Relaxed surfaces of GdNbSc22Te12Se24 (Pm)

Miller indices refer to the conventional cell with roughly a = 11.9 Å, b = 10.7 Å, c = 12.6 Å, beta = 90.0°. A slab's termination, or an adsorbate's site, needn't be the most stable one. Unless it was free, the lattice is the bulk crystal's, which may come from another functional.

A (010) slab (2 Gd, 2 Nb, 44 Sc, 48 Se and 24 Te atoms), relaxed in r2SCAN+rVV10 with the first 60 atoms held:
120
Lattice="12.5488 0 0 -0.0035 23.7881 0 0 0 23.5166" pbc="T T F"
Se 10.165 0.006 10.301
Te 6.267 3.975 10.284
Te 6.27 7.919 10.297
Se 10.163 11.9 10.301
Te 6.265 15.869 10.284
Te 6.268 19.813 10.297
Se 2.341 -0.001 10.374
Sc 4.163 1.978 10.368
Sc 8.36 2.004 10.368
Se 2.346 3.966 10.374
Se 10.229 3.951 10.396
Sc 4.16 5.95 10.362
Sc 8.41 5.932 10.386
Se 2.331 7.922 10.376
Se 10.224 7.916 10.376
Sc 4.158 9.907 10.37
Sc 8.373 9.882 10.372
Se 2.339 11.893 10.374
Te 6.273 11.889 10.379
Sc 4.161 13.872 10.368
Sc 8.358 13.898 10.368
Se 10.227 15.845 10.396
Se 2.345 15.861 10.374
Sc 4.158 17.844 10.362
Sc 8.408 17.826 10.386
Se 2.329 19.816 10.376
Se 10.222 19.81 10.376
Sc 4.156 21.801 10.37
Sc 8.371 21.776 10.372
Te 6.271 23.783 10.379
Sc 2.107 0.006 13.055
Gd 10.468 0.06 13.055
Se 3.985 1.962 13.055
Te 0.083 2.103 13.055
Se 8.503 2.142 13.055
Sc 2.223 3.974 13.055
Nb 10.44 4.026 13.055
Te 12.541 5.899 13.055
Se 4.013 5.966 13.055
Se 8.54 5.951 13.055
Sc 2.168 7.923 13.055
Sc 10.408 7.873 13.055
Te 0.061 9.838 13.055
Se 8.549 9.815 13.055
Se 3.952 9.916 13.055
Sc 2.106 11.9 13.055
Gd 10.466 11.954 13.055
Se 3.983 13.856 13.055
Te 0.081 13.997 13.055
Se 8.501 14.036 13.055
Sc 2.221 15.868 13.055
Nb 10.438 15.92 13.055
Se 8.538 17.845 13.055
Te 12.539 17.793 13.055
Se 4.011 17.86 13.055
Sc 2.166 19.817 13.055
Sc 10.407 19.767 13.055
Te 0.059 21.732 13.055
Se 8.547 21.709 13.055
Se 3.95 21.81 13.055
Te 12.534 1.979 7.192
Te 12.54 5.941 7.195
Te 12.531 9.912 7.183
Te 12.532 13.873 7.192
Te 12.538 17.835 7.195
Te 12.529 21.806 7.183
Se 3.811 1.976 7.674
Se 8.698 2.003 7.66
Se 3.806 5.949 7.665
Se 8.721 5.942 7.679
Se 3.806 9.91 7.678
Se 8.702 9.889 7.665
Se 3.809 13.87 7.674
Se 8.696 13.897 7.66
Se 3.804 17.843 7.665
Se 8.719 17.836 7.679
Se 3.805 21.804 7.678
Se 8.7 21.783 7.665
Sc 10.379 0.001 7.762
Sc 2.116 3.961 7.825
Sc 10.418 3.962 7.844
Sc 2.108 7.929 7.825
Sc 10.414 7.92 7.822
Sc 2.106 11.891 7.828
Sc 10.377 11.895 7.762
Sc 2.114 15.855 7.825
Sc 10.416 15.856 7.844
Sc 2.106 19.823 7.825
Sc 10.412 19.814 7.822
Sc 2.104 23.785 7.828
Sc 4.156 1.974 15.608
Sc 8.35 2.002 15.603
Sc 8.394 5.948 15.593
Sc 4.177 5.952 15.611
Sc 4.139 9.914 15.607
Sc 8.375 9.885 15.609
Sc 4.155 13.868 15.608
Sc 8.348 13.896 15.603
Sc 4.175 17.846 15.611
Sc 8.392 17.842 15.593
Sc 4.137 21.808 15.607
Sc 8.373 21.779 15.609
Se 2.44 0.004 15.747
Se 2.479 3.975 15.748
Se 10.109 3.961 15.702
Se 2.455 7.913 15.746
Se 10.101 7.911 15.749
Se 2.438 11.898 15.747
Se 2.477 15.87 15.748
Se 10.107 15.855 15.702
Se 2.454 19.808 15.746
Se 10.099 19.805 15.749
Se 10.007 0.011 15.885
Se 10.005 11.905 15.885
Te 6.245 11.886 16.224
Te 6.243 23.78 16.224
Te 6.279 3.97 16.332
Te 6.269 7.931 16.302
Te 6.277 15.864 16.332
Te 6.267 19.825 16.302

A (010) slab (2 Gd, 2 Nb, 44 Sc, 48 Se and 24 Te atoms), relaxed in r2SCAN+rVV10 with the first 60 atoms held:
120
Lattice="12.5488 0 0 -0.0035 23.7881 0 0 0 23.4512" pbc="T T F"
Se 10.229 3.951 10.349
Se 10.227 15.845 10.349
Se 2.341 -0.001 10.371
Se 10.165 0.006 10.444
Sc 4.163 1.978 10.377
Sc 8.36 2.004 10.377
Se 2.346 3.966 10.371
Sc 4.16 5.95 10.383
Sc 8.41 5.932 10.359
Se 2.331 7.922 10.369
Te 6.27 7.919 10.448
Se 10.224 7.916 10.37
Sc 4.158 9.907 10.375
Sc 8.373 9.882 10.373
Se 2.339 11.893 10.371
Te 6.273 11.889 10.366
Se 10.163 11.9 10.444
Sc 4.161 13.872 10.377
Sc 8.358 13.898 10.377
Se 2.345 15.861 10.371
Sc 4.158 17.844 10.383
Sc 8.408 17.826 10.359
Se 2.329 19.816 10.369
Te 6.268 19.813 10.448
Se 10.222 19.81 10.37
Sc 4.156 21.801 10.375
Sc 8.371 21.776 10.373
Te 6.271 23.783 10.366
Te 6.267 3.975 10.462
Te 6.265 15.869 10.462
Sc 10.408 -0.002 13.055
Se 3.93 1.973 13.055
Se 8.6 2.009 13.055
Te 12.544 1.977 13.055
Sc 2.115 3.957 13.055
Sc 10.439 3.962 13.055
Te 0 5.937 13.055
Se 8.623 5.938 13.055
Se 3.918 5.95 13.055
Sc 2.104 7.931 13.055
Sc 10.429 7.918 13.055
Se 3.924 9.909 13.055
Se 8.601 9.886 13.055
Te 12.537 9.911 13.055
Sc 2.103 11.891 13.055
Sc 10.406 11.892 13.055
Se 3.928 13.867 13.055
Se 8.598 13.903 13.055
Te 12.543 13.871 13.055
Sc 2.113 15.851 13.055
Sc 10.437 15.856 13.055
Te -0.002 17.831 13.055
Se 3.916 17.844 13.055
Se 8.621 17.832 13.055
Sc 2.102 19.825 13.055
Sc 10.427 19.812 13.055
Se 3.922 21.803 13.055
Se 8.599 21.78 13.055
Te 12.535 21.805 13.055
Sc 2.101 23.785 13.055
Te 0.044 2.098 7.137
Te 0.078 9.836 7.06
Te 0.042 13.992 7.137
Te 0.076 21.73 7.06
Te 12.543 5.925 7.257
Te 12.541 17.819 7.257
Gd 10.433 0.001 7.72
Se 3.844 1.973 7.673
Se 8.64 2.126 7.663
Se 8.718 5.947 7.658
Se 3.873 5.951 7.664
Se 8.64 9.778 7.675
Se 3.844 9.919 7.683
Gd 10.431 11.895 7.72
Se 3.842 13.867 7.673
Se 8.638 14.02 7.663
Se 3.872 17.845 7.664
Se 8.716 17.841 7.658
Se 8.639 21.672 7.675
Se 3.843 21.813 7.683
Sc 2.144 0.002 7.825
Sc 2.174 3.982 7.829
Nb 10.395 4.004 7.824
Sc 2.172 7.914 7.825
Sc 10.443 7.909 7.831
Sc 2.142 11.896 7.825
Sc 2.172 15.876 7.829
Nb 10.394 15.898 7.824
Sc 2.17 19.808 7.825
Sc 10.441 19.803 7.831
Sc 4.148 1.977 15.604
Sc 8.395 1.984 15.6
Sc 4.144 5.945 15.602
Sc 8.403 5.943 15.6
Sc 4.143 9.909 15.602
Sc 8.393 9.904 15.603
Sc 4.146 13.871 15.604
Sc 8.394 13.878 15.6
Sc 4.143 17.839 15.602
Sc 8.401 17.837 15.6
Sc 4.142 21.803 15.602
Sc 8.392 21.798 15.603
Se 2.449 3.959 15.748
Se 2.444 7.927 15.75
Se 2.443 11.891 15.75
Se 2.447 15.853 15.748
Se 2.442 19.821 15.75
Se 2.441 23.785 15.75
Se 10.102 3.961 15.753
Se 10.099 7.927 15.752
Se 10.085 11.89 15.751
Se 10.101 15.855 15.753
Se 10.097 19.821 15.752
Se 10.084 23.784 15.751
Te 6.27 3.964 16.234
Te 6.269 7.924 16.233
Te 6.267 11.89 16.235
Te 6.268 15.858 16.234
Te 6.267 19.818 16.233
Te 6.265 23.784 16.235
